Relaxed structures from a DFT study of a free-standing 1 nm diameter [110] nanowire of CoSi (P213); 46 atoms per repeat

They can include metastable forms, forms that only their symmetry keeps from distorting, and reference structures, such as a clean host or a free molecule. Many lattices were held, and may come from another functional.

A wire (23 Co and 23 Si atoms), relaxed in PBEsol:
46
Lattice="6.1989 0 0 0 21 0 0 -10.5 18.1865" pbc="T F F"
Si 5.6 3.786 5.468
Co 4.679 5.875 5.486
Si 2.59 6.8 5.473
Co 1.468 2.847 5.567
Si 3.114 4.313 6.025
Si 6.183 7.449 6.114
Co 0.954 5.347 6.24
Si 6.142 1.273 6.304
Co 4.079 2.278 6.411
Co 4.022 8.268 6.412
Si 2.127 2.077 7.541
Si 2.071 8.5 7.476
Co 6.174 3.147 7.644
Si 5.242 5.264 7.59
Co 3.107 6.107 7.587
Co 6.107 9.097 7.622
Si 1.578 4.688 8.348
Co 0.673 6.777 8.424
Si 4.653 7.664 8.429
Co 0.582 0.796 8.527
Si 4.653 1.537 8.468
Co 3.769 3.717 8.484
Co 3.77 9.638 8.557
Si 2.467 0.672 9.709
Co 1.539 2.902 9.66
Co 1.611 8.91 9.678
Si 5.668 9.833 9.745
Si 5.589 3.715 9.828
Co 4.65 5.869 9.769
Si 2.523 6.795 9.776
Si 0.034 7.308 10.542
Si 6.111 1.278 10.632
Co 3.938 2.102 10.585
Si 3.092 4.3 10.608
Co 0.925 5.232 10.613
Co 3.965 8.349 10.634
Co 0.021 9.072 11.756
Si 2.067 2.262 11.943
Co 0.004 3.145 11.871
Co 3.135 6.216 11.914
Si 2.106 8.354 11.912
Si 5.245 5.235 12.147
Co 3.669 3.699 12.651
Co 0.687 6.725 12.68
Si 4.781 7.635 12.674
Si 1.614 4.644 12.767

A wire (23 Co and 23 Si atoms), relaxed in r2SCAN:
46
Lattice="6.1989 0 0 0 21 0 0 -10.5 18.1865" pbc="T F F"
Si 5.597 3.786 5.47
Co 4.682 5.876 5.477
Si 2.596 6.792 5.476
Co 1.463 2.852 5.568
Si 3.119 4.314 6.018
Si 6.18 7.448 6.122
Co 0.956 5.352 6.243
Si 6.134 1.275 6.307
Co 4.077 2.281 6.421
Co 4.019 8.264 6.42
Si 2.123 2.065 7.534
Si 2.07 8.5 7.473
Co 6.175 3.15 7.642
Si 5.245 5.269 7.587
Co 3.114 6.105 7.587
Co 6.114 9.094 7.623
Si 1.581 4.691 8.351
Co 0.672 6.776 8.427
Si 4.66 7.666 8.437
Co 0.578 0.8 8.533
Si 4.656 1.546 8.473
Co 3.771 3.723 8.484
Co 3.773 9.645 8.553
Si 2.462 0.671 9.698
Co 1.53 2.903 9.655
Co 1.607 8.907 9.675
Si 5.668 9.829 9.745
Si 5.582 3.713 9.83
Co 4.649 5.864 9.77
Si 2.523 6.792 9.774
Si 0.032 7.306 10.543
Si 6.108 1.288 10.633
Co 3.927 2.09 10.58
Si 3.09 4.296 10.612
Co 0.926 5.231 10.614
Co 3.963 8.342 10.63
Co 0.023 9.067 11.757
Si 2.065 2.275 11.946
Co 0.004 3.15 11.87
Co 3.14 6.218 11.909
Si 2.104 8.354 11.906
Si 5.248 5.236 12.151
Co 3.669 3.707 12.654
Co 0.694 6.72 12.676
Si 4.788 7.625 12.671
Si 1.617 4.642 12.765

A wire (23 Co and 23 Si atoms, net moment 14.2 μB), relaxed in r2SCAN:
46
Lattice="6.1989 0 0 0 21 0 0 -10.5 18.1865" pbc="T F F"
Si 5.572 3.77 5.448
Co 4.676 5.895 5.431
Si 2.576 6.795 5.406
Co 1.452 2.82 5.504
Si 3.095 4.339 5.966
Si 0.001 7.454 6.125
Co 0.927 5.35 6.251
Co 4.016 8.266 6.346
Si 6.069 1.21 6.352
Co 4.006 2.296 6.399
Si 2.093 1.994 7.529
Si 2.102 8.473 7.48
Co 6.165 3.154 7.628
Si 5.241 5.271 7.574
Co 3.109 6.1 7.565
Co 6.164 9.124 7.609
Si 1.566 4.685 8.338
Si 4.621 1.51 8.445
Si 4.664 7.708 8.405
Co 3.769 3.724 8.492
Co 0.694 6.785 8.453
Co 3.766 9.719 8.546
Co 0.563 0.754 8.57
Co 1.548 2.915 9.656
Co 4.662 5.904 9.744
Co 1.625 8.944 9.695
Si 2.432 0.687 9.779
Si 5.591 3.719 9.811
Si 2.538 6.813 9.785
Si 5.674 9.835 9.763
Si 6.126 1.275 10.635
Co 3.923 2.153 10.602
Si 3.085 4.317 10.6
Co 0.903 5.249 10.605
Si 0.037 7.334 10.564
Co 4.008 8.338 10.644
Co 0.035 9.089 11.79
Si 2.042 2.227 11.949
Co 6.191 3.152 11.85
Co 3.162 6.164 11.911
Si 2.133 8.336 11.933
Si 5.293 5.241 12.224
Co 3.728 3.647 12.685
Co 0.728 6.733 12.714
Si 4.813 7.608 12.721
Si 1.59 4.622 12.768
